Relaxed structures from a DFT study of an O vacancy near the interface of SiO2 on Si(001) under 1.5% biaxial tension

They can include metastable forms and reference structures, such as a clean host or a free molecule. Learned potentials proposed many of the starting structures, and made any amorphous part.

A periodic cell (H6O68Si133, charge +2), relaxed in r2SCAN:
207
Lattice="11.0519 0 0 0 11.0519 0 0.5807 0.1501 29.684" pbc="T T T"
O 2.87 8.309 0.156
O 8.473 2.727 0.257
Si 4.483 4.163 0.604
Si 1.709 7.204 0.569
Si 4.002 9.439 0.597
Si 1.332 1.258 0.663
Si 7.377 1.585 0.731
Si 7.601 7.48 0.721
Si 9.309 9.23 0.678
Si 9.595 3.806 0.818
Si 2.896 5.494 1.83
Si 8.462 5.589 1.94
Si 0.108 8.324 1.937
Si 5.695 8.315 1.899
Si 2.886 0.013 1.951
Si 5.777 2.802 2.029
Si 8.45 10.993 2.05
Si 0.092 2.629 2.13
Si 4.314 6.864 3.211
Si 4.314 1.39 3.276
Si 1.534 4.135 3.263
Si 7.099 4.217 3.347
Si 9.882 6.879 3.323
Si 1.494 9.695 3.299
Si 6.973 9.698 3.346
Si 9.801 1.277 3.447
Si 2.923 2.768 4.642
Si 2.921 8.266 4.597
Si 8.43 8.28 4.644
Si 5.645 0.028 4.709
Si 8.441 2.767 4.706
Si 0.191 5.5 4.68
Si 5.665 5.547 4.68
Si 0.162 10.998 4.767
Si 1.541 1.388 6.015
Si 7.042 1.401 6.035
Si 9.848 4.13 6.022
Si 4.291 4.152 6.004
Si 1.563 6.901 5.995
Si 7.054 6.922 6.013
Si 9.795 9.634 6.043
Si 4.265 9.658 5.991
Si 0.162 2.749 7.397
Si 5.67 2.781 7.382
Si 2.926 5.529 7.389
Si 8.447 5.515 7.356
Si 0.161 8.255 7.367
Si 5.665 8.303 7.373
Si 2.905 11.041 7.367
Si 8.429 11.054 7.392
Si 4.278 1.395 8.687
Si 9.814 1.38 8.742
Si 1.542 4.136 8.723
Si 7.063 4.157 8.713
Si 4.3 6.923 8.736
Si 9.825 6.885 8.699
Si 1.514 9.665 8.704
Si 7.029 9.689 8.727
Si 8.433 8.267 10.034
Si 2.935 2.756 10.084
Si 8.427 2.775 10.102
Si 5.702 5.534 10.085
Si 11.202 5.503 10.071
Si 2.901 8.312 10.089
Si 11.204 11.031 10.086
Si 5.641 11.095 10.069
Si 1.554 1.364 11.41
Si 6.984 1.433 11.43
Si 4.324 4.151 11.42
Si 9.816 4.161 11.443
Si 1.528 6.884 11.398
Si 7.082 6.915 11.429
Si 9.785 9.637 11.382
Si 4.253 9.749 11.423
Si 11.233 2.74 12.731
Si 11.147 8.214 12.73
Si 5.673 8.35 12.689
Si 8.35 11.012 12.675
Si 2.957 5.532 12.755
Si 8.455 5.54 12.849
Si 5.66 2.825 12.883
Si 2.902 11.095 12.879
Si 9.742 1.346 13.913
Si 4.337 7.003 14.039
Si 1.46 9.568 14.039
Si 1.579 4.123 14.062
Si 6.994 9.685 14.098
Si 9.837 6.905 14.227
Si 4.271 1.48 14.285
Si 7.061 4.227 14.252
Si 11.039 10.932 15.243
Si 8.532 2.713 15.397
Si 2.869 8.242 15.415
Si 11.318 5.455 15.468
Si 5.788 5.863 15.525
Si 8.392 8.351 15.483
Si 5.68 11.074 15.525
Si 3.078 3.108 15.645
O 1.058 0.939 15.894
Si 10.284 3.694 16.643
Si 4.097 9.754 16.71
Si 7.382 1.177 16.771
Si 4.106 4.89 16.764
Si 1.958 6.508 16.783
Si 9.538 9.928 16.761
Si 7.025 7.253 17.049
Si 0.839 2.032 17.075
O 2.35 2.65 17.089
O 8.471 11.088 17.301
H 3.178 10.673 17.443
O 6.736 2.132 17.932
H 9.866 4.067 18.009
O 4.965 4.203 18
O 10.232 9.067 17.975
O 1.131 7.168 18.056
Si 5.504 8.665 18.189
O 11.396 1.19 18.358
Si 6.309 3.539 18.64
O 7.581 4.569 18.616
O 9.685 6.534 18.694
Si 10.809 7.727 18.727
Si 8.104 6.108 18.896
O 6.122 9.946 19.021
O 4.897 7.622 19.307
Si 11.135 1.186 19.957
O 5.907 3.18 20.144
O 11.197 8.211 20.22
O 9.537 1.119 20.286
O 4.862 0.769 20.548
O 0.746 2.55 20.49
O 7.857 6.362 20.489
Si 5.812 10.518 20.52
O 0.734 10.862 20.537
O 3.344 2.869 20.802
Si 4.695 7.763 20.924
Si 4.84 2.326 21.007
O 1.754 4.959 21.093
O 7.229 10.963 21.133
O 3.17 7.315 21.232
Si 11.124 9.52 21.179
Si 1.883 3.333 21.332
O 5.051 9.308 21.309
Si 8.782 0.198 21.405
O 9.555 9.827 21.462
O 5.67 6.786 21.757
Si 7.151 6.169 21.947
Si 2.449 6.095 22.025
O 7.096 4.609 22.409
O 5.362 2.524 22.527
O 0.833 9.201 22.561
O 8.903 0.967 22.81
O 3.604 5.286 22.827
O 1.602 2.905 22.86
O 1.421 6.705 23.109
O 7.895 7.018 23.111
Si 6.339 3.518 23.357
H 2.067 3.352 23.575
Si 0.733 8.049 23.689
O 10.251 7.72 24.003
O 7.355 2.576 24.199
Si 8.25 1.222 24.254
O 5.44 4.363 24.411
Si 4.046 5.169 24.364
Si 8.779 7.285 24.441
O 7.371 10.953 24.669
O 2.835 4.307 25.035
O 4.21 6.637 25.014
O 1.438 8.553 25.045
O 9.495 1.476 25.264
O 8.871 5.884 25.277
O 8.174 8.493 25.363
O 5.642 8.89 25.425
H 2.902 10.594 25.437
Si 7.071 9.662 25.618
O 0.837 2.737 25.86
Si 4.723 7.723 26.102
Si 2.262 9.456 26.103
Si 10.398 2.262 26.34
Si 2.12 3.615 26.305
O 9.603 3.642 26.72
Si 9.163 5.213 26.718
O 3.424 8.476 26.737
O 3.236 2.674 27.005
O 5.465 4.159 27.119
O 7.057 10.302 27.127
O 5.582 6.861 27.201
O 1.245 10.054 27.238
O 1.697 4.81 27.305
O 5.476 1.444 27.44
O 10.379 6.067 27.418
O 10.653 1.169 27.538
O 7.789 5.349 27.569
Si 4.691 2.841 27.68
Si 6.194 5.466 27.77
Si 6.275 0.22 28.154
Si 0.637 5.575 28.239
Si 11.303 10.884 28.207
O 10.166 9.867 28.805
O 1.449 6.786 28.961
H 7.884 7.38 28.977
O 5.222 10.343 28.983
O 7.351 0.931 29.14
H 2.452 2.317 29.334
O 4.508 3.15 29.273
O 11.142 4.504 29.321
O 5.904 5.398 29.383
O 1.032 0.274 29.563

A periodic cell (H6O68Si133), relaxed in r2SCAN:
207
Lattice="11.0519 0 0 0 11.0519 0 0.5807 0.1501 29.684" pbc="T T T"
O 2.852 8.343 0.162
O 8.447 2.766 0.257
Si 4.461 4.192 0.641
Si 1.693 7.238 0.606
Si 3.973 9.475 0.64
Si 1.315 1.304 0.7
Si 9.299 9.268 0.73
Si 7.358 1.621 0.762
Si 9.562 3.843 0.848
Si 7.586 7.529 0.761
Si 2.877 5.531 1.839
Si 5.673 8.364 1.919
Si 2.867 0.053 1.972
Si 5.767 2.84 2.039
Si 8.451 5.63 1.952
Si 0.102 8.359 1.954
Si 0.057 2.671 2.147
Si 8.433 11.041 2.064
Si 4.302 6.903 3.239
Si 4.303 1.436 3.3
Si 1.518 4.175 3.285
Si 9.868 6.921 3.344
Si 1.479 9.736 3.333
Si 7.09 4.258 3.369
Si 6.96 9.745 3.372
Si 9.786 1.314 3.484
Si 2.92 2.821 4.648
Si 2.911 8.313 4.603
Si 8.421 8.329 4.647
Si 5.637 0.078 4.72
Si 8.434 2.816 4.71
Si 0.178 5.553 4.689
Si 5.659 5.587 4.682
Si 0.158 11.051 4.78
Si 1.552 1.438 6.03
Si 4.293 4.201 6.027
Si 9.842 4.178 6.036
Si 1.553 6.955 6.013
Si 7.051 6.964 6.021
Si 4.26 9.704 6.008
Si 7.041 1.454 6.055
Si 9.794 9.678 6.059
Si 2.909 0.043 7.373
Si 8.442 0.058 7.384
Si 0.179 2.814 7.38
Si 5.668 2.829 7.391
Si 2.927 5.595 7.379
Si 8.442 5.569 7.355
Si 0.156 8.318 7.379
Si 5.667 8.351 7.362
Si 4.291 1.43 8.714
Si 9.854 1.435 8.727
Si 1.565 4.192 8.72
Si 7.067 4.206 8.728
Si 9.831 6.929 8.709
Si 4.287 6.997 8.743
Si 1.52 9.731 8.732
Si 7.044 9.732 8.713
Si 11.242 5.573 10.047
Si 8.438 8.326 10.019
Si 5.673 0.073 10.059
Si 11.227 0.066 10.104
Si 2.931 2.803 10.078
Si 8.481 2.827 10.058
Si 5.665 5.588 10.056
Si 2.913 8.404 10.115
Si 7.079 1.441 11.373
Si 4.313 4.185 11.417
Si 9.898 4.193 11.401
Si 1.542 6.957 11.416
Si 7.042 6.973 11.378
Si 9.808 9.7 11.366
Si 1.59 1.437 11.485
Si 4.29 9.834 11.485
Si 5.769 2.857 12.737
Si 8.485 5.6 12.656
Si 11.182 8.347 12.727
Si 5.661 8.374 12.724
Si 8.391 11.04 12.693
Si 11.249 2.808 12.797
Si 2.927 5.562 12.761
Si 3.004 0.202 12.971
Si 9.798 1.343 13.971
Si 7.179 4.244 14.038
Si 9.678 7.052 14.043
Si 4.335 6.957 14.057
Si 1.562 9.665 14.078
Si 6.988 9.73 14.117
Si 1.49 4.297 14.168
Si 4.547 1.696 14.38
Si 8.419 2.676 15.339
Si 10.991 5.63 15.292
Si 11.183 11.024 15.324
Si 5.79 5.628 15.363
Si 2.854 8.195 15.426
Si 8.309 8.322 15.458
Si 5.717 11.091 15.597
Si 4.617 3.68 16.015
O 1.099 1.099 16.078
Si 2.46 4.281 16.402
Si 10.078 3.807 16.497
Si 1.597 6.527 16.645
Si 4.095 9.719 16.721
Si 9.634 9.823 16.682
Si 7.494 1.062 16.87
Si 6.937 7.089 17
Si 0.615 2.235 17.144
O 8.603 10.973 17.244
O 5.45 3.329 17.381
O 1.891 3.183 17.521
H 3.176 10.619 17.48
H 9.714 4.228 17.86
O 10.234 8.988 17.958
O 1.043 7.072 18.1
Si 5.484 8.575 18.171
O 7.254 1.819 18.311
O 11.109 1.358 18.385
Si 6.513 3.236 18.589
O 7.574 4.466 18.686
O 9.596 6.496 18.756
Si 10.737 7.662 18.755
Si 8.022 6.036 18.894
O 6.159 9.82 19.042
O 4.837 7.559 19.302
Si 10.954 1.211 19.978
O 5.681 3.202 19.959
O 11.128 8.17 20.241
O 4.818 0.738 20.419
O 9.377 1.116 20.365
O 7.727 6.354 20.474
Si 5.745 10.465 20.485
O 0.582 10.854 20.457
O 0.594 2.518 20.607
O 3.212 2.782 20.793
Si 4.735 2.289 20.898
Si 4.598 7.74 20.903
O 1.66 4.916 21.131
Si 11.027 9.51 21.146
O 3.075 7.279 21.2
O 7.105 10.91 21.224
O 4.905 9.302 21.265
Si 1.783 3.29 21.375
O 9.449 9.773 21.436
Si 8.667 0.14 21.453
O 5.576 6.81 21.79
Si 7.053 6.17 21.94
Si 2.354 6.082 22.025
O 5.321 2.494 22.398
O 6.994 4.6 22.37
O 0.757 9.241 22.532
O 3.516 5.295 22.834
O 8.86 0.859 22.875
O 1.571 2.883 22.919
O 1.33 6.731 23.091
O 7.817 6.989 23.117
Si 6.25 3.479 23.29
H 2.018 3.369 23.621
Si 0.651 8.087 23.662
O 10.162 7.773 23.961
O 7.276 2.548 24.128
Si 8.183 1.21 24.285
O 5.333 4.28 24.362
Si 3.982 5.156 24.363
Si 8.711 7.295 24.435
O 7.287 10.966 24.727
O 2.758 4.33 25.048
O 4.209 6.616 25.01
O 1.357 8.587 25.017
O 9.417 1.528 25.288
O 8.861 5.907 25.278
O 8.094 8.494 25.361
H 2.869 10.58 25.435
O 5.57 8.904 25.46
Si 7.002 9.666 25.667
O 0.79 2.755 25.898
Si 4.663 7.715 26.117
Si 2.195 9.459 26.099
Si 2.077 3.635 26.342
Si 10.343 2.288 26.372
O 9.56 3.677 26.736
Si 9.141 5.254 26.736
O 3.332 8.44 26.713
O 3.219 2.705 27.009
O 5.452 4.181 27.116
O 5.524 6.874 27.221
O 1.187 10.079 27.221
O 7.012 10.301 27.17
O 1.668 4.837 27.33
O 5.455 1.467 27.446
O 10.366 6.101 27.42
O 10.594 1.179 27.544
O 7.757 5.409 27.561
Si 4.675 2.867 27.698
Si 6.163 5.489 27.794
Si 6.243 0.247 28.195
Si 11.273 10.911 28.23
Si 0.611 5.609 28.274
O 10.153 9.896 28.84
O 1.426 6.818 28.984
H 7.877 7.437 29.011
O 5.177 10.385 29.008
O 7.327 0.967 29.156
O 4.497 3.185 29.28
O 11.1 4.529 29.326
H 2.438 2.379 29.385
O 5.887 5.417 29.396
O 1.045 0.328 29.539

A periodic cell (H6O68Si133), relaxed in r2SCAN:
207
Lattice="11.0519 0 0 0 11.0519 0 0.5807 0.1501 29.684" pbc="T T T"
O 2.847 8.318 0.16
O 8.442 2.743 0.256
Si 4.458 4.178 0.648
Si 1.689 7.215 0.607
Si 3.974 9.449 0.629
Si 1.312 1.281 0.708
Si 9.293 9.247 0.721
Si 7.351 1.601 0.765
Si 9.562 3.817 0.844
Si 7.581 7.503 0.757
Si 2.867 5.507 1.843
Si 5.666 8.335 1.914
Si 2.864 0.023 1.968
Si 5.758 2.818 2.045
Si 8.444 5.603 1.95
Si 0.091 8.332 1.952
Si 8.421 11.013 2.061
Si 0.047 2.644 2.15
Si 4.292 6.876 3.239
Si 4.289 1.406 3.301
Si 1.506 4.145 3.285
Si 9.858 6.892 3.345
Si 1.468 9.707 3.331
Si 7.08 4.233 3.375
Si 6.947 9.715 3.368
Si 9.772 1.285 3.482
Si 2.896 2.783 4.649
Si 2.895 8.279 4.603
Si 8.402 8.295 4.645
Si 5.619 0.043 4.718
Si 8.418 2.781 4.713
Si 0.164 5.514 4.691
Si 5.639 5.557 4.687
Si 0.136 11.015 4.777
Si 1.519 1.401 6.034
Si 9.824 4.14 6.042
Si 4.266 4.163 6.023
Si 1.54 6.914 6.013
Si 7.032 6.933 6.026
Si 4.24 9.669 6.008
Si 7.018 1.417 6.053
Si 9.77 9.643 6.058
Si 5.642 2.794 7.381
Si 11.191 2.763 7.398
Si 2.9 5.542 7.389
Si 8.421 5.53 7.355
Si 5.642 8.316 7.37
Si 11.181 8.27 7.364
Si 2.879 11.056 7.367
Si 8.405 11.067 7.389
Si 4.258 1.401 8.697
Si 1.52 4.145 8.735
Si 7.042 4.165 8.722
Si 4.281 6.933 8.744
Si 9.807 6.892 8.709
Si 1.491 9.673 8.71
Si 7.009 9.699 8.734
Si 9.794 1.388 8.75
Si 8.411 8.279 10.027
Si 5.618 0.054 10.061
Si 2.911 2.766 10.077
Si 8.405 2.786 10.091
Si 5.68 5.544 10.078
Si 11.178 5.515 10.065
Si 2.877 8.323 10.079
Si 11.181 11.041 10.079
Si 1.537 1.368 11.415
Si 6.972 1.431 11.43
Si 4.306 4.155 11.421
Si 9.801 4.162 11.443
Si 1.513 6.889 11.4
Si 7.065 6.921 11.429
Si 9.77 9.64 11.383
Si 4.238 9.753 11.423
Si 11.211 2.749 12.717
Si 2.94 5.539 12.745
Si 11.129 8.221 12.719
Si 5.654 8.358 12.675
Si 8.334 11.019 12.667
Si 8.436 5.546 12.834
Si 5.643 2.828 12.867
Si 2.883 11.099 12.868
Si 9.737 1.339 13.914
Si 4.329 7.006 14.035
Si 1.445 9.567 14.039
Si 1.566 4.122 14.058
Si 6.98 9.685 14.09
Si 7.049 4.224 14.241
Si 9.821 6.909 14.219
Si 4.262 1.48 14.28
Si 11.027 10.931 15.236
Si 8.514 2.714 15.38
Si 2.854 8.243 15.402
Si 11.3 5.46 15.451
Si 5.777 5.859 15.511
Si 8.376 8.352 15.472
Si 5.668 11.076 15.516
Si 3.061 3.105 15.626
O 1.051 0.917 15.923
Si 10.269 3.695 16.623
Si 4.097 4.881 16.74
Si 4.085 9.752 16.705
Si 9.522 9.927 16.742
Si 7.372 1.178 16.757
Si 1.941 6.51 16.765
Si 7.007 7.254 17.043
Si 0.825 2.043 17.065
O 2.337 2.656 17.085
O 8.461 11.09 17.301
H 3.174 10.669 17.45
O 6.733 2.127 17.938
H 9.853 4.066 17.993
O 4.951 4.197 17.994
O 10.21 9.07 17.974
O 1.115 7.168 18.052
Si 5.488 8.663 18.177
O 11.387 1.228 18.376
Si 6.294 3.537 18.628
O 7.564 4.569 18.633
O 9.67 6.535 18.707
Si 10.793 7.729 18.714
Si 8.083 6.115 18.889
O 6.11 9.939 19.031
O 4.88 7.627 19.314
Si 11.114 1.2 19.964
O 5.886 3.18 20.138
O 11.182 8.216 20.212
O 9.515 1.128 20.297
O 0.717 2.553 20.537
O 7.84 6.369 20.492
Si 5.793 10.517 20.519
O 0.71 10.87 20.541
O 4.842 0.769 20.555
O 3.323 2.868 20.809
Si 4.68 7.768 20.924
Si 4.824 2.329 21.002
O 1.738 4.961 21.117
O 7.206 10.968 21.144
O 3.155 7.319 21.245
Si 11.102 9.522 21.169
O 5.031 9.313 21.318
Si 8.76 0.201 21.408
Si 1.869 3.336 21.356
O 9.532 9.828 21.457
O 5.653 6.794 21.765
Si 7.136 6.178 21.948
Si 2.433 6.104 22.041
O 7.078 4.617 22.412
O 5.343 2.534 22.524
O 0.808 9.208 22.556
O 8.887 0.96 22.82
O 3.584 5.297 22.848
O 1.609 2.912 22.889
O 1.397 6.717 23.117
O 7.878 7.022 23.12
Si 6.32 3.525 23.358
H 2.07 3.367 23.602
Si 0.709 8.064 23.694
O 10.226 7.738 24.008
O 7.337 2.579 24.192
Si 8.234 1.226 24.264
O 5.421 4.365 24.415
Si 4.029 5.175 24.386
Si 8.756 7.296 24.455
O 7.35 10.961 24.68
O 4.197 6.645 25.028
O 1.42 8.574 25.041
O 2.817 4.314 25.053
O 9.479 1.492 25.266
O 8.857 5.9 25.291
O 8.148 8.507 25.37
O 5.62 8.899 25.441
H 2.884 10.604 25.455
Si 7.045 9.677 25.643
O 0.817 2.75 25.876
Si 4.702 7.731 26.124
Si 2.235 9.469 26.121
Si 2.098 3.63 26.333
Si 10.377 2.272 26.359
O 9.577 3.653 26.718
Si 9.144 5.227 26.739
O 3.395 8.481 26.741
O 3.215 2.689 27.025
O 5.439 4.172 27.13
O 7.029 10.323 27.141
O 5.562 6.868 27.214
O 1.209 10.066 27.237
O 1.669 4.832 27.314
O 10.361 6.078 27.429
O 10.626 1.173 27.541
O 5.448 1.455 27.453
O 7.763 5.36 27.572
Si 4.671 2.854 27.71
Si 6.169 5.473 27.799
Si 6.246 0.234 28.188
Si 11.281 10.896 28.235
Si 0.613 5.585 28.273
O 10.152 9.882 28.832
O 1.425 6.794 28.985
H 7.872 7.408 29.007
O 5.192 10.35 28.996
O 7.324 0.951 29.156
O 4.494 3.168 29.293
O 11.109 4.497 29.323
H 2.433 2.354 29.39
O 5.881 5.406 29.401
O 1.036 0.304 29.556

A periodic cell (H6O68Si133, charge +1, net moment 1 μB), relaxed in r2SCAN:
207
Lattice="11.0519 0 0 0 11.0519 0 0.5807 0.1501 29.684" pbc="T T T"
O 2.868 8.312 0.155
O 8.467 2.733 0.254
Si 4.479 4.168 0.622
Si 1.708 7.208 0.584
Si 3.997 9.442 0.609
Si 1.33 1.267 0.68
Si 7.374 1.591 0.744
Si 7.6 7.489 0.735
Si 9.31 9.236 0.695
Si 9.588 3.81 0.828
Si 2.89 5.498 1.833
Si 8.462 5.594 1.943
Si 0.108 8.326 1.941
Si 5.689 8.322 1.903
Si 2.884 0.016 1.956
Si 5.776 2.808 2.034
Si 0.079 2.635 2.137
Si 8.445 11.001 2.052
Si 4.311 6.868 3.221
Si 4.31 1.396 3.285
Si 1.529 4.138 3.27
Si 9.879 6.883 3.331
Si 1.49 9.699 3.31
Si 7.098 4.223 3.357
Si 6.969 9.705 3.353
Si 9.796 1.279 3.461
Si 2.917 2.774 4.643
Si 2.917 8.271 4.597
Si 8.424 8.286 4.642
Si 5.64 0.034 4.71
Si 8.438 2.773 4.707
Si 0.186 5.505 4.683
Si 5.66 5.551 4.681
Si 0.158 11.005 4.769
Si 1.539 1.392 6.021
Si 7.039 1.407 6.04
Si 9.846 4.133 6.029
Si 4.287 4.155 6.009
Si 1.561 6.905 6
Si 7.052 6.925 6.016
Si 9.791 9.636 6.047
Si 4.262 9.661 5.996
Si 0.159 2.754 7.396
Si 5.665 2.786 7.378
Si 2.922 5.534 7.386
Si 8.442 5.521 7.353
Si 0.153 8.261 7.363
Si 5.661 8.307 7.369
Si 2.901 11.046 7.365
Si 8.426 11.059 7.388
Si 4.278 1.395 8.688
Si 9.814 1.381 8.744
Si 1.541 4.137 8.727
Si 7.063 4.157 8.714
Si 4.301 6.924 8.737
Si 9.826 6.885 8.701
Si 1.513 9.666 8.704
Si 7.029 9.691 8.727
Si 8.431 8.27 10.028
Si 2.932 2.758 10.078
Si 8.425 2.778 10.094
Si 5.7 5.535 10.079
Si 11.199 5.506 10.065
Si 2.898 8.314 10.081
Si 11.201 11.033 10.081
Si 5.638 11.098 10.061
Si 1.557 1.361 11.411
Si 6.989 1.427 11.427
Si 4.326 4.148 11.418
Si 9.82 4.157 11.44
Si 1.531 6.881 11.398
Si 7.084 6.913 11.427
Si 9.789 9.633 11.38
Si 4.256 9.747 11.419
Si 11.231 2.741 12.72
Si 2.959 5.531 12.748
Si 11.148 8.213 12.722
Si 5.673 8.351 12.678
Si 8.352 11.011 12.668
Si 8.455 5.538 12.838
Si 5.662 2.821 12.872
Si 2.902 11.092 12.871
Si 9.752 1.334 13.91
Si 4.346 6.998 14.034
Si 1.465 9.56 14.037
Si 1.585 4.114 14.058
Si 6.999 9.678 14.09
Si 7.067 4.219 14.243
Si 9.841 6.9 14.221
Si 4.279 1.473 14.28
Si 11.044 10.924 15.235
Si 8.535 2.706 15.383
Si 2.874 8.236 15.405
Si 11.321 5.451 15.454
Si 5.793 5.854 15.515
Si 8.394 8.345 15.474
Si 5.687 11.068 15.517
Si 3.081 3.099 15.632
O 1.065 0.921 15.903
Si 10.289 3.688 16.628
Si 4.113 4.878 16.75
Si 4.103 9.747 16.704
Si 9.541 9.92 16.746
Si 7.39 1.17 16.759
Si 1.963 6.501 16.77
Si 7.026 7.247 17.043
Si 0.843 2.031 17.066
O 2.356 2.644 17.084
O 8.478 11.081 17.297
H 3.187 10.669 17.436
O 6.746 2.124 17.928
H 9.869 4.061 17.995
O 4.97 4.194 17.996
O 10.235 9.058 17.967
O 1.137 7.157 18.051
Si 5.507 8.659 18.179
O 11.402 1.202 18.362
Si 6.314 3.53 18.63
O 7.585 4.561 18.622
O 9.69 6.526 18.698
Si 10.814 7.72 18.716
Si 8.104 6.105 18.888
O 6.128 9.937 19.023
O 4.899 7.62 19.307
Si 11.134 1.188 19.955
O 5.911 3.171 20.137
O 11.201 8.208 20.21
O 9.536 1.12 20.288
O 4.86 0.763 20.547
O 0.743 2.547 20.507
O 7.857 6.36 20.486
Si 5.813 10.512 20.515
O 0.732 10.862 20.536
O 3.345 2.866 20.798
Si 4.698 7.762 20.92
Si 4.842 2.322 20.999
O 1.756 4.956 21.1
O 7.226 10.963 21.136
O 3.173 7.313 21.235
Si 11.123 9.515 21.168
Si 1.887 3.33 21.337
O 5.051 9.306 21.31
Si 8.781 0.194 21.402
O 9.552 9.821 21.451
O 5.671 6.786 21.759
Si 7.153 6.169 21.943
Si 2.451 6.095 22.029
O 7.095 4.608 22.406
O 5.361 2.523 22.521
O 0.828 9.2 22.554
O 8.907 0.955 22.812
O 3.603 5.287 22.833
O 1.618 2.903 22.868
O 1.419 6.707 23.109
O 7.896 7.014 23.112
Si 6.338 3.516 23.352
H 2.079 3.356 23.582
Si 0.73 8.052 23.687
O 10.248 7.724 24.002
O 7.356 2.571 24.189
Si 8.253 1.219 24.255
O 5.439 4.357 24.409
Si 4.048 5.168 24.371
Si 8.777 7.286 24.444
O 7.37 10.953 24.672
O 2.835 4.31 25.042
O 4.216 6.637 25.016
O 1.438 8.559 25.039
O 9.496 1.481 25.262
O 8.873 5.888 25.281
O 8.17 8.495 25.363
O 5.64 8.891 25.431
H 2.903 10.594 25.442
Si 7.068 9.665 25.628
O 0.836 2.74 25.865
Si 4.722 7.724 26.109
Si 2.257 9.457 26.107
Si 10.397 2.264 26.346
Si 2.119 3.62 26.316
O 9.6 3.644 26.717
Si 9.163 5.217 26.725
O 3.418 8.473 26.735
O 3.236 2.678 27.011
O 5.462 4.162 27.122
O 7.053 10.309 27.131
O 5.581 6.861 27.205
O 1.236 10.056 27.233
O 1.692 4.817 27.308
O 5.472 1.446 27.443
O 10.38 6.07 27.42
O 10.649 1.168 27.536
O 7.786 5.351 27.568
Si 4.691 2.844 27.692
Si 6.191 5.467 27.781
Si 6.27 0.224 28.167
Si 11.301 10.887 28.216
Si 0.634 5.578 28.253
O 10.168 9.871 28.814
O 1.446 6.788 28.969
H 7.887 7.392 28.989
O 5.216 10.344 28.986
O 7.346 0.938 29.145
O 4.51 3.156 29.279
O 11.134 4.5 29.32
H 2.449 2.335 29.357
O 5.902 5.399 29.388
O 1.043 0.285 29.556
